Relaxed structures from a DFT study of these cases:
- a 2-atom W cluster on Cu(100)
- a single W adatom on Cu(100)
- a 3-atom W cluster on Cu(100)
- a 4-atom W cluster on Cu(100)
- a 5-atom W cluster on Cu(100)
- a 6-atom W cluster on Cu(100)

They can include metastable forms and reference structures, such as a clean host or a free molecule. Learned potentials proposed many of the starting structures, and made any amorphous part.

A slab (Cu80W3, net moment 0.3 μB), relaxed in RPBE with the first 32 atoms held:
83
Lattice="10.3891 0 0 0 10.3891 0 0 0 26.409" pbc="T T F"
Cu 0 0 2.063
Cu 2.598 0 2.063
Cu 5.194 0 2.063
Cu 7.792 0 2.063
Cu 0 2.598 2.063
Cu 2.598 2.598 2.063
Cu 5.194 2.598 2.063
Cu 7.792 2.598 2.063
Cu 0 5.194 2.063
Cu 2.598 5.194 2.063
Cu 5.194 5.194 2.063
Cu 7.792 5.194 2.063
Cu 0 7.792 2.063
Cu 2.598 7.792 2.063
Cu 5.194 7.792 2.063
Cu 7.792 7.792 2.063
Cu 1.299 1.299 3.9
Cu 3.896 1.299 3.9
Cu 6.493 1.299 3.9
Cu 9.091 1.299 3.9
Cu 1.299 3.896 3.9
Cu 3.896 3.896 3.9
Cu 6.493 3.896 3.9
Cu 9.091 3.896 3.9
Cu 1.299 6.493 3.9
Cu 3.896 6.493 3.9
Cu 6.493 6.493 3.9
Cu 9.091 6.493 3.9
Cu 1.299 9.091 3.9
Cu 3.896 9.091 3.9
Cu 6.493 9.091 3.9
Cu 9.091 9.091 3.9
Cu 2.6 2.598 5.724
Cu 5.203 2.597 5.749
Cu 7.783 2.597 5.748
Cu 10.387 2.597 5.724
Cu 2.599 5.2 5.727
Cu 10.387 5.2 5.727
Cu 0.006 7.792 5.73
Cu 2.592 7.792 5.73
Cu 5.196 7.792 5.735
Cu 7.791 7.792 5.735
Cu 2.599 10.384 5.727
Cu 10.387 10.384 5.727
Cu 5.203 0.006 5.752
Cu 7.784 0.006 5.752
Cu 5.203 5.189 5.752
Cu 7.784 5.189 5.752
Cu 1.299 1.289 7.55
Cu 1.299 3.906 7.55
Cu 3.889 1.295 7.56
Cu 6.493 1.328 7.645
Cu 9.097 1.295 7.56
Cu 3.889 3.9 7.56
Cu 6.493 3.867 7.645
Cu 9.097 3.9 7.56
Cu 1.299 6.493 7.579
Cu 3.893 6.501 7.567
Cu 6.493 6.486 7.582
Cu 9.094 6.501 7.567
Cu 1.299 9.091 7.579
Cu 3.893 9.083 7.567
Cu 6.493 9.098 7.582
Cu 9.094 9.083 7.566
Cu 0.004 0.007 9.349
Cu 2.594 0.007 9.349
Cu 0.07 2.597 9.333
Cu 2.527 2.597 9.334
Cu 0.004 5.188 9.349
Cu 2.594 5.188 9.349
Cu 5.15 5.24 9.391
Cu 7.837 5.24 9.391
Cu 2.601 7.792 9.35
Cu 5.2 7.792 9.364
Cu 7.787 7.792 9.364
Cu 10.385 7.792 9.35
Cu 5.15 10.344 9.391
Cu 7.837 10.344 9.391
Cu 4.962 2.597 9.452
Cu 8.024 2.597 9.452
W 6.494 1.392 11.167
W 6.494 3.803 11.167
W 6.506 2.598 13.187

A slab (Cu80W3), relaxed in PBEsol with the first 32 atoms held:
83
Lattice="10.08 0 0 0 10.08 0 0 0 25.623" pbc="T T F"
Cu 0 0 2.002
Cu 2.52 0 2.002
Cu 5.04 0 2.002
Cu 7.56 0 2.002
Cu 0 2.52 2.002
Cu 2.52 2.52 2.002
Cu 5.04 2.52 2.002
Cu 7.56 2.52 2.002
Cu 0 5.04 2.002
Cu 2.52 5.04 2.002
Cu 5.04 5.04 2.002
Cu 7.56 5.04 2.002
Cu 0 7.56 2.002
Cu 2.52 7.56 2.002
Cu 5.04 7.56 2.002
Cu 7.56 7.56 2.002
Cu 1.26 1.26 3.783
Cu 3.78 1.26 3.783
Cu 6.3 1.26 3.783
Cu 8.82 1.26 3.783
Cu 1.26 3.78 3.783
Cu 3.78 3.78 3.783
Cu 6.3 3.78 3.783
Cu 8.82 3.78 3.783
Cu 1.26 6.3 3.783
Cu 3.78 6.3 3.783
Cu 6.3 6.3 3.783
Cu 8.82 6.3 3.783
Cu 1.26 8.82 3.783
Cu 3.78 8.82 3.783
Cu 6.3 8.82 3.783
Cu 8.82 8.82 3.783
Cu 5.048 0.007 5.581
Cu 7.552 0.007 5.581
Cu 2.523 2.52 5.557
Cu 5.048 2.52 5.579
Cu 7.552 2.52 5.579
Cu 10.077 2.52 5.557
Cu -0.001 5.045 5.559
Cu 2.521 5.045 5.559
Cu 5.048 5.034 5.582
Cu 7.552 5.034 5.581
Cu 0.007 7.56 5.56
Cu 2.514 7.56 5.56
Cu 5.041 7.56 5.565
Cu 7.559 7.56 5.564
Cu 2.521 10.075 5.559
Cu 10.079 10.075 5.559
Cu 1.26 1.252 7.332
Cu 3.772 1.255 7.338
Cu 8.828 1.255 7.338
Cu 1.26 3.788 7.332
Cu 3.772 3.785 7.338
Cu 8.828 3.785 7.338
Cu 3.774 6.31 7.342
Cu 8.826 6.31 7.342
Cu 3.774 8.81 7.342
Cu 8.826 8.81 7.342
Cu 6.3 1.286 7.419
Cu 6.3 3.754 7.419
Cu 1.26 6.299 7.358
Cu 6.3 6.295 7.356
Cu 1.26 8.821 7.358
Cu 6.3 8.825 7.355
Cu 0.005 0.006 9.081
Cu 2.516 0.006 9.081
Cu 0.062 2.52 9.071
Cu 2.457 2.52 9.071
Cu 0.005 5.034 9.081
Cu 2.516 5.034 9.081
Cu 4.992 5.091 9.108
Cu 7.608 5.091 9.108
Cu 2.524 7.56 9.081
Cu 5.046 7.56 9.096
Cu 7.554 7.56 9.095
Cu 10.076 7.56 9.081
Cu 4.992 10.029 9.107
Cu 7.608 10.029 9.108
Cu 4.83 2.52 9.164
Cu 7.769 2.52 9.164
W 6.301 1.313 10.85
W 6.3 3.727 10.85
W 6.314 2.52 12.824

A slab (Cu80W4, net moment 0.6 μB), relaxed in r2SCAN+rVV10 with the first 32 atoms held:
84
Lattice="10.0709 0 0 0 10.0709 0 0 0 25.6" pbc="T T F"
Cu 0 0 2
Cu 2.518 0 2
Cu 5.035 0 2
Cu 7.553 0 2
Cu 0 2.518 2
Cu 2.518 2.518 2
Cu 5.035 2.518 2
Cu 7.553 2.518 2
Cu 0 5.035 2
Cu 2.518 5.035 2
Cu 5.035 5.035 2
Cu 7.553 5.035 2
Cu 0 7.553 2
Cu 2.518 7.553 2
Cu 5.035 7.553 2
Cu 7.553 7.553 2
Cu 1.259 1.259 3.78
Cu 3.777 1.259 3.78
Cu 6.294 1.259 3.78
Cu 8.812 1.259 3.78
Cu 1.259 3.777 3.78
Cu 3.777 3.777 3.78
Cu 6.294 3.777 3.78
Cu 8.812 3.777 3.78
Cu 1.259 6.294 3.78
Cu 3.777 6.294 3.78
Cu 6.294 6.294 3.78
Cu 8.812 6.294 3.78
Cu 1.259 8.812 3.78
Cu 3.777 8.812 3.78
Cu 6.294 8.812 3.78
Cu 8.812 8.812 3.78
Cu 0 0 5.559
Cu 5.035 0 5.56
Cu 7.551 0.003 5.571
Cu 0.002 2.509 5.562
Cu 2.53 2.505 5.564
Cu 5.038 2.516 5.571
Cu 7.553 2.517 5.564
Cu 0 5.035 5.568
Cu 2.526 5.034 5.562
Cu 5.035 5.035 5.56
Cu 7.545 5.037 5.562
Cu 2.518 7.554 5.564
Cu 5.033 7.555 5.571
Cu 7.541 7.566 5.564
Cu 10.069 7.562 5.562
Cu 2.52 10.068 5.571
Cu 1.258 1.248 7.347
Cu 1.276 3.759 7.316
Cu 3.788 3.777 7.348
Cu 8.802 3.767 7.328
Cu 1.269 6.304 7.327
Cu 6.283 6.294 7.348
Cu 8.795 6.312 7.316
Cu 8.813 8.824 7.347
Cu 3.798 1.238 7.352
Cu 6.312 1.276 7.369
Cu 8.815 1.268 7.361
Cu 6.303 3.779 7.361
Cu 3.768 6.292 7.361
Cu 1.256 8.803 7.361
Cu 3.759 8.795 7.369
Cu 6.273 8.833 7.352
Cu 0 5.035 8.957
Cu 0 0 9.103
Cu 5.035 0 9.094
Cu 7.558 0.024 9.102
Cu 0.009 2.459 9.143
Cu 2.564 2.471 9.058
Cu 5.06 2.522 9.102
Cu 2.577 5.027 9.143
Cu 5.035 5.035 9.103
Cu 7.494 5.044 9.143
Cu 5.011 7.549 9.102
Cu 7.507 7.6 9.058
Cu 10.062 7.612 9.143
Cu 2.513 10.047 9.102
Cu 7.585 2.55 9.178
Cu 2.486 7.521 9.178
W 1.351 3.685 10.979
W 8.72 6.386 10.979
W 9.072 4.036 11.056
W 0.999 6.035 11.056

A slab (Cu80W4, net moment 0.7 μB), relaxed in r2SCAN+rVV10 with the first 32 atoms held:
84
Lattice="10.0709 0 0 0 10.0709 0 0 0 25.6" pbc="T T F"
Cu 0 0 2
Cu 2.518 0 2
Cu 5.035 0 2
Cu 7.553 0 2
Cu 0 2.518 2
Cu 2.518 2.518 2
Cu 5.035 2.518 2
Cu 7.553 2.518 2
Cu 0 5.035 2
Cu 2.518 5.035 2
Cu 5.035 5.035 2
Cu 7.553 5.035 2
Cu 0 7.553 2
Cu 2.518 7.553 2
Cu 5.035 7.553 2
Cu 7.553 7.553 2
Cu 1.259 1.259 3.78
Cu 3.777 1.259 3.78
Cu 6.294 1.259 3.78
Cu 8.812 1.259 3.78
Cu 1.259 3.777 3.78
Cu 3.777 3.777 3.78
Cu 6.294 3.777 3.78
Cu 8.812 3.777 3.78
Cu 1.259 6.294 3.78
Cu 3.777 6.294 3.78
Cu 6.294 6.294 3.78
Cu 8.812 6.294 3.78
Cu 1.259 8.812 3.78
Cu 3.777 8.812 3.78
Cu 6.294 8.812 3.78
Cu 8.812 8.812 3.78
Cu 5.036 0 5.581
Cu 0.004 2.514 5.561
Cu 2.517 2.519 5.565
Cu 5.034 2.51 5.571
Cu 7.546 2.511 5.573
Cu 0.012 5.047 5.553
Cu 2.521 5.049 5.556
Cu 5.033 5.035 5.567
Cu 7.55 5.04 5.561
Cu 2.514 7.55 5.563
Cu 5.031 7.549 5.566
Cu 0.014 7.556 5.556
Cu 7.555 7.552 5.565
Cu 0 10.069 5.566
Cu 2.514 10.067 5.566
Cu 7.545 10.069 5.571
Cu 8.811 1.23 7.338
Cu 1.273 3.795 7.339
Cu 3.766 3.787 7.347
Cu 6.266 3.776 7.338
Cu 8.838 3.803 7.29
Cu 8.83 6.309 7.339
Cu 3.76 8.796 7.347
Cu 8.822 8.802 7.346
Cu 1.251 1.258 7.355
Cu 3.76 1.264 7.351
Cu 6.286 1.25 7.396
Cu 1.268 6.303 7.37
Cu 3.787 6.29 7.364
Cu 6.294 6.287 7.355
Cu 1.254 8.822 7.364
Cu 6.299 8.796 7.35
Cu 7.62 2.584 8.975
Cu 2.51 0.009 9.113
Cu 2.457 2.519 9.113
Cu 0.035 2.561 9.09
Cu 2.545 5.03 9.101
Cu 0.02 5.056 9.089
Cu 7.597 5.071 9.09
Cu 5.045 7.546 9.113
Cu 7.555 7.493 9.113
Cu 2.521 7.556 9.092
Cu 10.066 7.581 9.101
Cu 4.984 10.019 9.068
Cu 0.017 0.02 9.166
Cu 4.868 2.549 9.172
Cu 5.056 5.053 9.167
Cu 7.585 9.904 9.172
W 6.239 1.203 10.921
W 8.66 1.484 10.91
W 6.52 3.624 10.91
W 7.38 2.345 12.784

A slab (Cu80W4), relaxed in RPBE with the first 32 atoms held:
84
Lattice="10.3891 0 0 0 10.3891 0 0 0 26.409" pbc="T T F"
Cu 0 0 2.063
Cu 2.598 0 2.063
Cu 5.194 0 2.063
Cu 7.792 0 2.063
Cu 0 2.598 2.063
Cu 2.598 2.598 2.063
Cu 5.194 2.598 2.063
Cu 7.792 2.598 2.063
Cu 0 5.194 2.063
Cu 2.598 5.194 2.063
Cu 5.194 5.194 2.063
Cu 7.792 5.194 2.063
Cu 0 7.792 2.063
Cu 2.598 7.792 2.063
Cu 5.194 7.792 2.063
Cu 7.792 7.792 2.063
Cu 1.299 1.299 3.9
Cu 3.896 1.299 3.9
Cu 6.493 1.299 3.9
Cu 9.091 1.299 3.9
Cu 1.299 3.896 3.9
Cu 3.896 3.896 3.9
Cu 6.493 3.896 3.9
Cu 9.091 3.896 3.9
Cu 1.299 6.493 3.9
Cu 3.896 6.493 3.9
Cu 6.493 6.493 3.9
Cu 9.091 6.493 3.9
Cu 1.299 9.091 3.9
Cu 3.896 9.091 3.9
Cu 6.493 9.091 3.9
Cu 9.091 9.091 3.9
Cu 0 0 5.732
Cu 5.195 0 5.735
Cu 7.79 0.003 5.745
Cu 0.001 2.587 5.732
Cu 2.611 2.584 5.736
Cu 5.197 2.596 5.745
Cu 7.791 2.596 5.737
Cu 0 5.195 5.735
Cu 2.608 5.194 5.732
Cu 5.195 5.195 5.733
Cu 7.781 5.196 5.732
Cu -0.001 7.802 5.732
Cu 2.599 7.793 5.737
Cu 5.192 7.794 5.745
Cu 7.779 7.805 5.735
Cu 2.599 10.386 5.745
Cu 1.315 3.879 7.532
Cu 9.082 3.888 7.547
Cu 1.307 6.502 7.547
Cu 9.074 6.51 7.532
Cu 1.298 1.292 7.574
Cu 3.914 1.281 7.58
Cu 6.514 1.32 7.598
Cu 9.095 1.313 7.589
Cu 3.903 3.897 7.575
Cu 6.508 3.901 7.59
Cu 3.882 6.489 7.59
Cu 6.486 6.492 7.575
Cu 1.294 9.076 7.589
Cu 3.875 9.07 7.598
Cu 6.475 9.109 7.58
Cu 9.091 9.098 7.574
Cu 0 5.195 9.218
Cu 2.639 2.556 9.342
Cu 7.751 7.833 9.341
Cu 0 0 9.365
Cu 5.195 0 9.361
Cu 7.797 0.025 9.37
Cu 0.012 2.542 9.429
Cu 5.22 2.602 9.37
Cu 2.653 5.183 9.429
Cu 5.195 5.195 9.365
Cu 7.736 5.207 9.429
Cu 5.17 7.787 9.37
Cu 10.377 7.848 9.429
Cu 2.593 10.364 9.37
Cu 7.837 2.642 9.468
Cu 2.553 7.747 9.468
W 1.366 3.829 11.29
W 9.023 6.561 11.29
W 9.383 4.188 11.366
W 1.006 6.201 11.366

A slab (Cu80W4), relaxed in PBEsol with the first 32 atoms held:
84
Lattice="10.08 0 0 0 10.08 0 0 0 25.623" pbc="T T F"
Cu 0 0 2.002
Cu 2.52 0 2.002
Cu 5.04 0 2.002
Cu 7.56 0 2.002
Cu 0 2.52 2.002
Cu 2.52 2.52 2.002
Cu 5.04 2.52 2.002
Cu 7.56 2.52 2.002
Cu 0 5.04 2.002
Cu 2.52 5.04 2.002
Cu 5.04 5.04 2.002
Cu 7.56 5.04 2.002
Cu 0 7.56 2.002
Cu 2.52 7.56 2.002
Cu 5.04 7.56 2.002
Cu 7.56 7.56 2.002
Cu 1.26 1.26 3.783
Cu 3.78 1.26 3.783
Cu 6.3 1.26 3.783
Cu 8.82 1.26 3.783
Cu 1.26 3.78 3.783
Cu 3.78 3.78 3.783
Cu 6.3 3.78 3.783
Cu 8.82 3.78 3.783
Cu 1.26 6.3 3.783
Cu 3.78 6.3 3.783
Cu 6.3 6.3 3.783
Cu 8.82 6.3 3.783
Cu 1.26 8.82 3.783
Cu 3.78 8.82 3.783
Cu 6.3 8.82 3.783
Cu 8.82 8.82 3.783
Cu 0 0 5.562
Cu 5.04 0 5.563
Cu 7.559 0.004 5.573
Cu 0.002 2.512 5.565
Cu 2.532 2.508 5.566
Cu 5.043 2.519 5.573
Cu 7.56 2.52 5.567
Cu 0 5.04 5.57
Cu 2.528 5.039 5.565
Cu 5.04 5.04 5.563
Cu 7.552 5.042 5.565
Cu 2.521 7.56 5.567
Cu 5.037 7.561 5.573
Cu 7.548 7.572 5.566
Cu 10.079 7.568 5.565
Cu 2.522 10.077 5.573
Cu 1.26 1.249 7.35
Cu 1.278 3.762 7.319
Cu 8.81 3.77 7.332
Cu 1.27 6.31 7.332
Cu 8.802 6.318 7.319
Cu 8.82 8.831 7.35
Cu 3.801 1.239 7.353
Cu 6.318 1.278 7.371
Cu 8.822 1.27 7.363
Cu 3.791 3.78 7.35
Cu 6.31 3.782 7.364
Cu 3.77 6.298 7.364
Cu 6.289 6.3 7.35
Cu 1.258 8.81 7.363
Cu 3.762 8.802 7.371
Cu 6.279 8.841 7.352
Cu 0 5.04 8.96
Cu 0 0 9.098
Cu 5.04 0 9.091
Cu 7.564 0.026 9.099
Cu 0.008 2.459 9.148
Cu 2.57 2.47 9.061
Cu 5.066 2.524 9.099
Cu 2.581 5.032 9.148
Cu 5.04 5.04 9.099
Cu 7.499 5.048 9.148
Cu 5.015 7.556 9.099
Cu 7.51 7.61 9.061
Cu 10.073 7.621 9.148
Cu 2.516 10.054 9.099
Cu 7.594 2.554 9.185
Cu 2.486 7.527 9.185
W 1.351 3.689 10.96
W 8.729 6.391 10.96
W 9.082 4.042 11.052
W 0.999 6.038 11.052

A slab (Cu80W4), relaxed in RPBE with the first 32 atoms held:
84
Lattice="10.3891 0 0 0 10.3891 0 0 0 26.409" pbc="T T F"
Cu 0 0 2.063
Cu 2.598 0 2.063
Cu 5.194 0 2.063
Cu 7.792 0 2.063
Cu 0 2.598 2.063
Cu 2.598 2.598 2.063
Cu 5.194 2.598 2.063
Cu 7.792 2.598 2.063
Cu 0 5.194 2.063
Cu 2.598 5.194 2.063
Cu 5.194 5.194 2.063
Cu 7.792 5.194 2.063
Cu 0 7.792 2.063
Cu 2.598 7.792 2.063
Cu 5.194 7.792 2.063
Cu 7.792 7.792 2.063
Cu 1.299 1.299 3.9
Cu 3.896 1.299 3.9
Cu 6.493 1.299 3.9
Cu 9.091 1.299 3.9
Cu 1.299 3.896 3.9
Cu 3.896 3.896 3.9
Cu 6.493 3.896 3.9
Cu 9.091 3.896 3.9
Cu 1.299 6.493 3.9
Cu 3.896 6.493 3.9
Cu 6.493 6.493 3.9
Cu 9.091 6.493 3.9
Cu 1.299 9.091 3.9
Cu 3.896 9.091 3.9
Cu 6.493 9.091 3.9
Cu 9.091 9.091 3.9
Cu 0.004 2.593 5.729
Cu 2.597 2.599 5.738
Cu 5.193 2.588 5.744
Cu 7.783 2.589 5.745
Cu 0.013 5.208 5.722
Cu 2.602 5.208 5.73
Cu 5.192 5.193 5.739
Cu 7.787 5.199 5.73
Cu 0.013 7.796 5.73
Cu 2.595 7.789 5.734
Cu 5.192 7.789 5.74
Cu 7.793 7.791 5.738
Cu 2.594 10.386 5.74
Cu 7.782 10.387 5.744
Cu 10.388 10.387 5.739
Cu 5.197 0.002 5.756
Cu 9.119 3.924 7.504
Cu 1.285 1.298 7.58
Cu 3.883 1.307 7.582
Cu 6.486 1.292 7.634
Cu 9.086 1.269 7.562
Cu 1.309 3.913 7.562
Cu 3.889 3.905 7.575
Cu 6.463 3.891 7.562
Cu 1.309 6.504 7.592
Cu 3.911 6.486 7.59
Cu 6.493 6.479 7.58
Cu 9.108 6.504 7.562
Cu 1.291 9.105 7.59
Cu 3.881 9.075 7.571
Cu 6.501 9.077 7.582
Cu 9.099 9.083 7.575
Cu 7.876 2.682 9.243
Cu 2.589 0.01 9.379
Cu 0.026 2.64 9.374
Cu 2.521 2.6 9.375
Cu 0.023 5.218 9.35
Cu 2.627 5.189 9.369
Cu 7.834 5.22 9.374
Cu 7.795 7.716 9.375
Cu 2.6 7.795 9.36
Cu 5.204 7.784 9.379
Cu 10.384 7.821 9.369
Cu 5.141 10.335 9.351
Cu 0.016 0.029 9.46
Cu 5.004 2.637 9.478
Cu 5.223 5.211 9.46
Cu 7.832 10.198 9.477
W 6.458 1.263 11.206
W 8.893 1.531 11.218
W 6.725 3.698 11.218
W 7.579 2.384 13.12

A slab (Cu80W4), relaxed in PBEsol with the first 32 atoms held:
84
Lattice="10.08 0 0 0 10.08 0 0 0 25.623" pbc="T T F"
Cu 0 0 2.002
Cu 2.52 0 2.002
Cu 5.04 0 2.002
Cu 7.56 0 2.002
Cu 0 2.52 2.002
Cu 2.52 2.52 2.002
Cu 5.04 2.52 2.002
Cu 7.56 2.52 2.002
Cu 0 5.04 2.002
Cu 2.52 5.04 2.002
Cu 5.04 5.04 2.002
Cu 7.56 5.04 2.002
Cu 0 7.56 2.002
Cu 2.52 7.56 2.002
Cu 5.04 7.56 2.002
Cu 7.56 7.56 2.002
Cu 1.26 1.26 3.783
Cu 3.78 1.26 3.783
Cu 6.3 1.26 3.783
Cu 8.82 1.26 3.783
Cu 1.26 3.78 3.783
Cu 3.78 3.78 3.783
Cu 6.3 3.78 3.783
Cu 8.82 3.78 3.783
Cu 1.26 6.3 3.783
Cu 3.78 6.3 3.783
Cu 6.3 6.3 3.783
Cu 8.82 6.3 3.783
Cu 1.26 8.82 3.783
Cu 3.78 8.82 3.783
Cu 6.3 8.82 3.783
Cu 8.82 8.82 3.783
Cu 5.041 0.001 5.583
Cu 0.003 2.516 5.562
Cu 2.519 2.522 5.568
Cu 5.039 2.512 5.574
Cu 7.552 2.512 5.577
Cu 5.038 5.039 5.569
Cu 7.556 5.043 5.563
Cu 0.011 5.051 5.555
Cu 2.524 5.053 5.559
Cu 0.013 7.564 5.559
Cu 2.518 7.558 5.564
Cu 5.037 7.556 5.569
Cu 7.561 7.559 5.568
Cu 2.516 10.077 5.569
Cu 7.552 10.079 5.574
Cu 10.079 10.079 5.569
Cu 8.818 1.231 7.344
Cu 1.273 3.798 7.339
Cu 3.771 3.791 7.35
Cu 6.271 3.778 7.344
Cu 8.846 3.805 7.292
Cu 8.838 6.313 7.339
Cu 3.765 8.805 7.348
Cu 8.831 8.811 7.35
Cu 1.249 1.26 7.357
Cu 3.765 1.264 7.354
Cu 6.291 1.251 7.403
Cu 1.27 6.31 7.368
Cu 3.791 6.296 7.364
Cu 6.3 6.289 7.358
Cu 1.256 8.831 7.364
Cu 6.304 8.805 7.354
Cu 7.629 2.589 8.982
Cu 2.513 0.01 9.109
Cu 2.456 2.523 9.108
Cu 0.033 2.569 9.097
Cu 2.545 5.035 9.098
Cu 0.023 5.063 9.085
Cu 7.609 5.073 9.097
Cu 7.563 7.496 9.108
Cu 2.523 7.563 9.09
Cu 5.049 7.553 9.109
Cu 10.075 7.585 9.098
Cu 4.987 10.027 9.077
Cu 0.022 0.015 9.171
Cu 4.867 2.551 9.18
Cu 5.055 5.062 9.172
Cu 7.591 9.907 9.18
W 6.252 1.212 10.907
W 8.677 1.466 10.892
W 6.506 3.637 10.892
W 7.398 2.358 12.758

A slab (Cu80W5, net moment 2.2 μB), relaxed in r2SCAN+rVV10 with the first 32 atoms held:
85
Lattice="10.0709 0 0 0 10.0709 0 0 0 25.6" pbc="T T F"
Cu 0 0 2
Cu 2.518 0 2
Cu 5.035 0 2
Cu 7.553 0 2
Cu 0 2.518 2
Cu 2.518 2.518 2
Cu 5.035 2.518 2
Cu 7.553 2.518 2
Cu 0 5.035 2
Cu 2.518 5.035 2
Cu 5.035 5.035 2
Cu 7.553 5.035 2
Cu 0 7.553 2
Cu 2.518 7.553 2
Cu 5.035 7.553 2
Cu 7.553 7.553 2
Cu 1.259 1.259 3.78
Cu 3.777 1.259 3.78
Cu 6.294 1.259 3.78
Cu 8.812 1.259 3.78
Cu 1.259 3.777 3.78
Cu 3.777 3.777 3.78
Cu 6.294 3.777 3.78
Cu 8.812 3.777 3.78
Cu 1.259 6.294 3.78
Cu 3.777 6.294 3.78
Cu 6.294 6.294 3.78
Cu 8.812 6.294 3.78
Cu 1.259 8.812 3.78
Cu 3.777 8.812 3.78
Cu 6.294 8.812 3.78
Cu 8.812 8.812 3.78
Cu 0.01 0 5.568
Cu 0.014 2.51 5.555
Cu 2.514 2.515 5.565
Cu 5.011 2.504 5.562
Cu 7.54 2.508 5.568
Cu 2.522 5.042 5.572
Cu 5.018 5.033 5.558
Cu 7.549 5.04 5.573
Cu 0.021 5.051 5.561
Cu 0.019 7.574 5.563
Cu 2.528 7.557 5.564
Cu 5.029 7.556 5.563
Cu 7.558 7.566 5.557
Cu 2.512 10.069 5.576
Cu 5.025 10.053 5.569
Cu 7.555 10.06 5.565
Cu 6.272 1.218 7.324
Cu 8.821 1.241 7.33
Cu 6.231 3.76 7.308
Cu 8.841 3.76 7.273
Cu 6.264 6.317 7.31
Cu 8.846 6.344 7.299
Cu 3.755 1.245 7.354
Cu 1.234 1.275 7.383
Cu 1.263 3.778 7.351
Cu 3.766 3.778 7.376
Cu 1.293 6.329 7.355
Cu 3.8 6.279 7.39
Cu 1.259 8.84 7.39
Cu 3.785 8.777 7.365
Cu 6.312 8.794 7.371
Cu 8.828 8.833 7.376
Cu 7.566 5.052 8.864
Cu 7.536 2.507 8.96
Cu 0.041 5.092 9.047
Cu 2.511 0.006 9.108
Cu 2.479 2.521 9.116
Cu 4.948 2.464 9.131
Cu 2.509 5.035 9.116
Cu 0.027 7.602 9.122
Cu 2.56 7.557 9.112
Cu 7.599 7.554 9.148
Cu 5.002 9.99 9.09
Cu 10.056 0.083 9.21
Cu 10.064 2.582 9.194
Cu 5.103 7.508 9.219
Cu 7.583 10.018 9.175
Cu 4.996 5.031 9.251
W 6.241 1.118 10.994
W 6.353 3.605 11.008
W 8.669 4.175 10.959
W 6.726 6.013 10.992
W 8.481 1.647 11.125

A slab (Cu80W5), relaxed in r2SCAN+rVV10 with the first 32 atoms held:
85
Lattice="10.0709 0 0 0 10.0709 0 0 0 25.6" pbc="T T F"
Cu 0 0 2
Cu 2.518 0 2
Cu 5.035 0 2
Cu 7.553 0 2
Cu 0 2.518 2
Cu 2.518 2.518 2
Cu 5.035 2.518 2
Cu 7.553 2.518 2
Cu 0 5.035 2
Cu 2.518 5.035 2
Cu 5.035 5.035 2
Cu 7.553 5.035 2
Cu 0 7.553 2
Cu 2.518 7.553 2
Cu 5.035 7.553 2
Cu 7.553 7.553 2
Cu 1.259 1.259 3.78
Cu 3.777 1.259 3.78
Cu 6.294 1.259 3.78
Cu 8.812 1.259 3.78
Cu 1.259 3.777 3.78
Cu 3.777 3.777 3.78
Cu 6.294 3.777 3.78
Cu 8.812 3.777 3.78
Cu 1.259 6.294 3.78
Cu 3.777 6.294 3.78
Cu 6.294 6.294 3.78
Cu 8.812 6.294 3.78
Cu 1.259 8.812 3.78
Cu 3.777 8.812 3.78
Cu 6.294 8.812 3.78
Cu 8.812 8.812 3.78
Cu -0.001 0.002 5.574
Cu 5.037 0.002 5.574
Cu 7.553 0 5.571
Cu 0.001 2.518 5.571
Cu 2.518 2.518 5.561
Cu 5.035 2.518 5.571
Cu 7.553 2.518 5.571
Cu -0.001 5.034 5.574
Cu 2.518 5.043 5.561
Cu 5.037 5.034 5.575
Cu 7.553 5.036 5.572
Cu 0.008 7.553 5.56
Cu 2.519 7.553 5.566
Cu 5.028 7.553 5.561
Cu 7.553 7.553 5.56
Cu 2.518 10.063 5.56
Cu 1.271 1.254 7.346
Cu 3.767 1.255 7.346
Cu 1.272 3.781 7.346
Cu 3.767 3.78 7.346
Cu 6.289 6.306 7.345
Cu 8.817 6.306 7.344
Cu 6.289 8.802 7.345
Cu 8.816 8.801 7.344
Cu 6.293 1.258 7.356
Cu 8.813 1.258 7.356
Cu 6.293 3.778 7.356
Cu 8.813 3.778 7.356
Cu 1.265 6.299 7.359
Cu 3.773 6.299 7.361
Cu 1.264 8.807 7.359
Cu 3.773 8.808 7.36
Cu 2.523 0.009 9.118
Cu 0.095 2.518 9.121
Cu 2.521 2.516 9.129
Cu 4.941 2.518 9.124
Cu 7.551 2.518 9.097
Cu 2.522 5.025 9.12
Cu 0.022 5.057 9.098
Cu 5.017 5.056 9.101
Cu 7.553 5.13 9.119
Cu 2.516 7.553 9.104
Cu 5.044 7.554 9.118
Cu 7.553 7.553 9.125
Cu 10.06 7.553 9.117
Cu 0.022 10.049 9.099
Cu 7.552 9.978 9.12
Cu 5.017 10.052 9.101
W 6.291 1.262 11
W 8.806 1.258 10.996
W 6.293 3.778 11
W 8.808 3.78 10.996
W 7.556 2.52 12.716
